Relaxed point defects in Zr5Al3C (P63/mcm)

Each is one defect in a periodic cell, named by the atoms that it adds and removes. Nearby atoms may have rearranged, and its site needn't be the most stable one. Unless it was free, the lattice is the bulk crystal's, which may come from another functional.

One interstitial He atom (Al18C6HeZr30), relaxed in r2SCAN with the lattice free:
55
Lattice="8.3048 0.0124 5.7014 -4.1416 7.1984 5.7014 -4.1462 -7.1814 5.6789" pbc="T T T"
Zr -0.928 -1.6 1.435
Zr -0.914 1.612 1.428
Zr 1.848 -0.002 1.46
C -0.001 0.004 2.85
Al 3.328 -0.021 4.207
Al -1.631 -2.879 4.255
Zr 0.93 -1.592 4.277
Zr -1.842 0.017 4.269
Zr 0.933 1.619 4.257
Al -1.653 2.896 4.267
Zr -4.074 -2.321 5.642
Zr 4.096 2.334 5.613
C -4.148 -7.158 5.693
Zr 4.147 -2.366 5.683
C 0.017 0.018 5.684
Zr -4.124 2.409 5.684
Zr -0.003 4.73 5.725
Zr 0.051 -4.673 5.754
Al -2.482 -4.276 7.119
Zr -0.911 -1.576 7.11
Al -3.311 0.025 7.1
Zr 1.868 0.032 7.091
Al 4.974 0.031 7.149
Zr -0.912 1.628 7.098
Al 1.702 2.893 7.112
Al 1.706 -2.83 7.16
Al -2.49 4.283 7.208
Zr 0.026 -4.775 8.523
Zr -4.124 -2.379 8.523
Zr 4.202 -2.4 8.527
He -5.956 -1.321 8.523
C 0.02 0.04 8.517
Zr 4.213 2.508 8.485
Zr 0.062 4.801 8.541
Zr -4.184 2.337 8.584
Al -1.66 -2.853 9.927
Zr 0.95 -1.559 9.907
Zr -1.829 0.027 9.939
Al 3.374 0.069 9.861
Zr 0.946 1.645 9.932
Al -1.658 2.917 9.919
Al 2.509 -4.261 9.989
Al 2.512 4.324 10
Al -4.837 0.073 10.3
C 0.003 0.032 11.353
Al 1.701 -2.975 12.447
Zr 1.851 0.057 12.679
Zr -0.877 -1.578 12.801
Al -3.319 0.016 12.759
Zr -0.891 1.626 12.805
Al 1.698 2.915 12.77
C 0.084 -0.001 14.224
Zr -1.813 0.03 15.644
Zr 0.969 1.619 15.648
Zr 0.917 -1.561 15.77

One interstitial H atom (Al24C8HZr40), relaxed in r2SCAN with the lattice free:
73
Lattice="-8.3104 -0.0006 5.6403 -16.6206 0.0007 -0.0021 0.0004 -14.3941 -0.0005" pbc="T T T"
Zr -4.185 -12.002 0.028
Zr -16.593 -9.554 0.022
C -12.464 -7.188 0
C -4.161 -7.193 0.003
Zr -8.285 -4.803 0.047
Zr -12.495 -2.352 0.031
H -10.775 -13.166 0.107
Zr -6.465 -14.381 1.401
Zr -17.539 -12.797 1.397
Zr -9.261 -12.775 1.418
Al -14.907 -11.521 1.363
Al -6.702 -11.479 1.376
Al -2.476 -10.081 1.416
Zr -13.392 -8.793 1.411
Zr -5.084 -8.798 1.417
Zr -10.613 -7.196 1.407
Al -7.493 -7.247 1.406
Zr -2.3 -7.182 1.406
Al -15.79 -7.127 1.407
Zr -13.391 -5.577 1.408
Zr -5.083 -5.589 1.409
Al -10.807 -4.298 1.387
Al -2.485 -4.313 1.408
Al -14.993 -2.902 1.397
Al -6.61 -2.856 1.417
Zr -17.554 -1.61 1.4
Zr -9.23 -1.593 1.415
Zr -14.76 0.002 1.399
Al -3.332 -0.031 1.387
Al -11.692 -14.369 1.531
Al -10.811 -10.075 1.47
Zr -4.207 -12.005 2.735
Zr -16.557 -9.56 2.742
C -8.308 -14.376 2.816
C -20.77 -7.197 2.819
C -12.472 -7.184 2.822
Zr -8.298 -4.798 2.767
Zr -20.741 -2.403 2.842
Zr -12.498 -2.426 2.8
C -16.618 -0.006 2.809
Zr -12.48 -11.948 2.9
Zr -8.309 -9.606 2.88
Zr -16.648 -4.773 2.864
Al -18.293 -11.457 4.031
Al -21.601 -14.376 4.202
Zr -18.483 -14.378 4.212
Zr -10.161 -14.383 4.227
Zr -15.701 -12.782 4.217
Zr -7.383 -12.778 4.226
Al -22.42 -10.089 4.248
Zr -19.845 -8.8 4.235
Zr -11.549 -8.795 4.235
Zr -22.627 -7.19 4.229
Al -17.441 -7.195 4.224
Zr -14.326 -7.193 4.228
Al -9.145 -7.183 4.213
Zr -19.85 -5.584 4.223
Zr -11.544 -5.584 4.229
Al -22.44 -4.299 4.224
Al -14.139 -4.317 4.236
Al -9.972 -2.874 4.175
Zr -15.703 -1.6 4.227
Zr -7.379 -1.598 4.225
Al -13.291 -0.011 4.216
Al -9.976 -11.496 4.289
Al -14.162 -10.061 4.278
Al -18.29 -2.879 4.302
C -16.641 -14.375 5.634
Zr -20.697 -11.987 5.609
Zr -16.705 -9.618 5.605
Zr -8.334 -4.783 5.589
Zr -12.445 -2.423 5.607
C -8.305 -0.004 5.632

One interstitial F atom (Al24C8FZr40), relaxed in r2SCAN with the lattice free:
73
Lattice="-8.3129 -0.0074 5.6787 -16.6357 -0.0062 -0.0128 -0.0054 -14.3719 0.0107" pbc="T T T"
C -16.596 -14.371 0.013
Zr -4.219 -11.995 0.04
Zr -8.391 -4.745 0.031
Zr -12.399 -2.517 0.013
Zr -16.518 -9.54 0.053
Al -11.857 -14.351 0.929
Al -10.83 -10.091 1.256
Al -14.993 -2.914 1.308
Al -6.607 -2.864 1.317
Zr -14.778 -14.368 1.43
Zr -6.454 -14.363 1.421
Zr -9.219 -12.78 1.359
Al -2.457 -10.068 1.364
Zr -13.398 -8.779 1.383
Zr -5.084 -8.778 1.378
Zr -10.626 -7.197 1.403
Al -7.519 -7.216 1.407
Zr -2.306 -7.169 1.411
Al -15.793 -7.137 1.399
Zr -13.39 -5.573 1.414
Zr -5.094 -5.58 1.416
Zr -17.557 -1.618 1.42
Zr -9.219 -1.606 1.357
Zr -17.548 -12.764 1.463
Al -14.947 -11.477 1.539
Al -6.673 -11.469 1.453
Al -2.492 -4.289 1.458
Al -3.328 -0.022 1.467
Al -10.792 -4.309 1.561
F -10.947 -13.631 2.519
Zr -12.383 -11.987 2.813
Zr -4.158 -11.975 2.821
Zr -8.471 -9.647 2.795
C -12.47 -7.189 2.822
C -4.168 -7.175 2.819
Zr -16.598 -4.789 2.825
Zr -8.216 -4.787 2.817
Zr -12.596 -2.376 2.785
C -16.62 -0.009 2.823
C -8.332 -0.009 2.815
Zr -16.645 -9.518 2.857
Zr -4.2 -2.419 2.852
Al -22.544 -10.026 4.062
Al -18.292 -2.885 4.145
Al -10.004 -2.891 4.109
Zr -18.489 -14.365 4.215
Al -18.328 -11.478 4.241
Al -14.105 -10.093 4.184
Zr -19.884 -8.782 4.213
Zr -11.539 -8.786 4.236
Zr -22.651 -7.182 4.232
Zr -14.323 -7.183 4.235
Al -9.124 -7.216 4.215
Zr -19.873 -5.581 4.245
Zr -15.709 -1.61 4.229
Zr -7.394 -1.605 4.231
Al -21.607 -0.024 4.226
Al -13.352 -14.366 4.336
Zr -15.705 -12.76 4.255
Zr -7.415 -12.758 4.256
Al -17.466 -7.147 4.279
Zr -11.552 -5.585 4.265
Al -22.463 -4.308 4.307
Al -14.162 -4.297 4.327
Zr -10.132 -14.375 4.432
Al -9.976 -11.396 4.542
Zr -20.945 -11.844 5.543
Zr -16.585 -9.593 5.594
Zr -8.391 -4.801 5.611
Zr -12.386 -2.37 5.61
C -16.634 -14.369 5.66
C -20.799 -7.18 5.653
C -12.463 -7.192 5.661

One interstitial Cu atom (Al24C8CuZr40), relaxed in r2SCAN with the lattice free:
73
Lattice="-8.2719 -0.0092 -5.6664 16.5762 0.0379 -0.0448 -0.0328 -14.4422 0.0226" pbc="T T T"
Zr 4.01 -11.929 -5.669
Zr -0.049 -4.75 -5.673
Zr 8.24 -4.693 -5.686
C 8.289 0.03 -5.694
C -0.027 -14.404 -5.649
Zr -4.205 -11.957 -5.645
Zr -8.218 -9.659 -5.599
C 4.131 -7.106 -5.642
Zr 4.254 -2.51 -5.619
Al -2.19 -10.043 -4.967
Al -3.325 -0.078 -4.565
Al 9.147 -7.137 -4.412
Al 4.889 -14.416 -4.274
Zr 7.323 -12.807 -4.251
Al 5.798 -10.09 -4.279
Zr -4.981 -8.817 -4.319
Zr 3.206 -8.781 -4.277
Al 0.775 -7.232 -4.305
Al 1.656 -2.862 -4.304
Zr -0.924 -1.59 -4.269
Zr 7.361 -1.58 -4.278
Zr 10.121 0.007 -4.294
Zr 1.792 -14.417 -4.182
Zr -0.984 -12.808 -4.221
Al 9.948 -11.535 -4.171
Zr -2.288 -7.222 -4.207
Zr 6.014 -7.147 -4.212
Zr -5.054 -5.6 -4.234
Zr 3.2 -5.548 -4.242
Al -2.501 -4.292 -4.158
Al 9.955 -2.893 -4.236
Al 1.621 -11.533 -4.073
Al 5.839 -4.301 -4.1
Cu -3.094 -10.479 -2.961
Zr -0.192 -9.632 -2.85
Zr 8.299 -9.475 -2.904
C 4.108 -7.155 -2.857
Zr 0.036 -4.817 -2.876
Zr 12.404 -2.226 -2.877
C 8.292 0.022 -2.859
C -0.071 -14.424 -2.8
Zr 12.318 -12.598 -2.826
Zr 4.153 -12.021 -2.819
C -4.125 -7.197 -2.807
Zr 8.337 -4.879 -2.806
Zr 4.072 -2.378 -2.812
Al 10.948 -10.157 -1.803
Zr 5.026 -8.778 -1.56
Al 6.646 -11.477 -1.466
Al 2.42 -10.095 -1.528
Zr 10.594 -7.173 -1.468
Al -1.671 -2.9 -1.522
Al 6.624 -2.869 -1.516
Al 3.301 -14.409 -1.36
Zr 6.414 -14.396 -1.444
Zr 0.871 -12.817 -1.378
Zr 9.222 -12.833 -1.418
Zr 2.279 -7.191 -1.425
Zr 5.066 -5.583 -1.387
Zr 13.364 -5.511 -1.411
Al 2.441 -4.344 -1.397
Al 10.777 -4.234 -1.448
Zr 0.913 -1.598 -1.418
Zr 9.198 -1.583 -1.425
Zr -1.859 -0.03 -1.382
Al -1.718 -11.563 -1.254
Zr 13.384 -8.622 -1.264
Al -0.76 -7.184 -1.34
Al 7.464 -7.229 -1.295
Al 11.61 -0.097 -1.075
Zr 8.666 -9.656 -0.157
Zr 4.128 -2.503 -0.059
C 4.143 -7.194 -0.017

One interstitial N atom (Al24C8NZr40), relaxed in r2SCAN with the lattice free:
73
Lattice="-8.2693 0 -5.6288 16.5886 0 -0.069 0 -14.3744 0" pbc="T T T"
Zr 0.016 -4.668 -5.65
Zr 0.016 -9.715 -5.65
Al 9.132 -7.191 -4.596
Al 0.823 -7.191 -4.416
Al -3.32 -0.004 -4.375
Al 4.979 -0.004 -4.41
Zr -0.911 -12.775 -4.268
Zr 7.384 -12.777 -4.309
Zr -5.039 -8.822 -4.259
Zr 3.242 -8.788 -4.302
Zr -5.039 -5.56 -4.259
Zr 3.242 -5.595 -4.302
Zr -0.911 -1.608 -4.268
Zr 7.384 -1.606 -4.309
Zr 10.154 -0.004 -4.264
Al 1.685 -11.499 -4.191
Al 9.969 -11.478 -4.206
Al -2.468 -10.081 -4.167
Al 5.836 -10.082 -4.2
Zr -2.31 -7.191 -4.192
Zr 6.068 -7.191 -4.206
Al -2.468 -4.302 -4.167
Al 5.836 -4.3 -4.2
Al 1.685 -2.884 -4.191
Al 9.969 -2.905 -4.206
Zr 1.865 -0.004 -4.234
Zr 4.156 -12.066 -2.862
Zr 8.303 -9.383 -2.874
C 4.202 -7.191 -2.857
N 8.303 -7.191 -2.874
C 12.403 -7.191 -2.892
Zr 8.303 -5 -2.874
Zr 4.156 -2.317 -2.862
C 8.303 -0.004 -2.874
Zr -4.139 -12.066 -2.818
Zr 0.008 -9.494 -2.84
Zr 0.008 -4.889 -2.84
Zr -4.139 -2.317 -2.818
C 0.008 -0.004 -2.84
Al -1.668 -11.499 -1.488
Al 6.637 -11.478 -1.543
Al 2.485 -10.081 -1.513
Al 10.77 -10.082 -1.548
Zr 2.327 -7.191 -1.488
Zr 10.538 -7.191 -1.543
Al 2.485 -4.302 -1.513
Al 10.77 -4.3 -1.548
Al -1.668 -2.884 -1.488
Al 6.637 -2.905 -1.543
Zr 6.451 -0.004 -1.484
Zr 0.928 -12.775 -1.412
Zr 9.222 -12.777 -1.44
Zr 5.056 -8.822 -1.42
Zr 13.363 -8.788 -1.446
Zr 5.056 -5.56 -1.42
Zr 13.363 -5.595 -1.446
Zr 0.928 -1.608 -1.412
Zr 9.222 -1.606 -1.44
Zr -1.848 -0.004 -1.446
Al -0.806 -7.191 -1.264
Al 3.337 -0.004 -1.305
Al 11.626 -0.004 -1.339
Al 7.474 -7.191 -1.152
Zr 12.437 -11.899 -0.06
C 12.437 -7.191 -0.06
Zr 12.437 -2.484 -0.06
Zr 4.143 -11.893 -0.025
Zr 0.001 -9.715 -0.03
C 4.143 -7.191 -0.025
Zr 0.001 -4.668 -0.03
Zr 4.143 -2.49 -0.025
C -0.003 -0.004 -0.01
C 8.289 -0.004 -0.041

One interstitial B atom (Al24BC8Zr40), relaxed in r2SCAN with the lattice free:
73
Lattice="-8.32 -0.0317 -5.6465 16.6521 0.0345 -0.0179 -0.0299 -14.3756 -0.0397" pbc="T T T"
Zr -4.193 -12.034 -5.673
Zr 4.219 -11.992 -5.682
B 6.228 -10.784 -5.674
Zr -0.003 -9.57 -5.657
Zr 8.238 -9.576 -5.665
Zr -0.027 -4.759 -5.65
Zr 4.11 -2.391 -5.661
C -4.173 -7.194 -5.614
C 4.195 -7.246 -5.629
Zr -8.276 -4.838 -5.633
Zr -4.139 -2.468 -5.635
Al 4.949 -14.37 -4.276
Zr 10.129 -14.354 -4.294
Zr -0.948 -12.811 -4.337
Zr 7.321 -12.7 -4.311
Al 1.682 -11.518 -4.328
Al 9.927 -11.462 -4.347
Al 0.841 -7.134 -4.272
Al 5.835 -4.301 -4.296
Al -2.496 -10.104 -4.206
Zr -5.093 -8.815 -4.192
Zr 3.224 -8.8 -4.21
Zr -2.305 -7.205 -4.206
Zr 6.027 -7.185 -4.218
Al 9.151 -7.201 -4.231
Zr -5.086 -5.605 -4.218
Zr 3.25 -5.594 -4.239
Al -2.492 -4.331 -4.185
Al 1.652 -2.913 -4.199
Al 10.013 -2.85 -4.237
Zr -0.934 -1.631 -4.246
Zr 7.398 -1.578 -4.25
Al -3.344 -0.062 -4.245
Zr 1.851 -0.015 -4.239
Al 5.818 -10.071 -3.817
C 8.276 -14.342 -2.89
Zr -4.306 -12.027 -2.939
Zr 0.097 -9.532 -2.927
Zr 8.309 -4.775 -2.882
Zr 4.176 -2.39 -2.877
Zr 4.027 -12.041 -2.757
C 4.161 -7.175 -2.798
C 12.499 -7.196 -2.811
Zr -0.018 -4.807 -2.766
Zr 12.493 -2.386 -2.779
C -0.006 -0.021 -2.845
Zr 8.43 -9.544 -2.744
Al -1.694 -11.501 -1.866
Al 11.625 -14.334 -1.469
Zr 0.9 -12.772 -1.474
Zr 9.217 -12.757 -1.492
Al 6.62 -11.468 -1.477
Al 6.646 -2.865 -1.454
Al 2.443 -10.054 -1.355
Al 10.85 -10.076 -1.354
Zr 13.455 -8.838 -1.391
Al -0.826 -7.203 -1.408
Zr 2.303 -7.181 -1.404
Zr 10.647 -7.183 -1.407
Al 7.499 -7.133 -1.397
Zr 5.089 -5.564 -1.398
Zr 13.407 -5.584 -1.411
Al 2.504 -4.282 -1.444
Al 10.79 -4.313 -1.425
Al -1.681 -2.896 -1.351
Zr 0.904 -1.603 -1.404
Zr 9.24 -1.591 -1.425
Al 3.313 -0.064 -1.372
Zr -1.872 -0.012 -1.426
Zr 6.459 0.008 -1.437
Zr 5.072 -8.761 -1.346
C 16.581 -14.292 -0.072
C 8.327 -0.002 -0.029
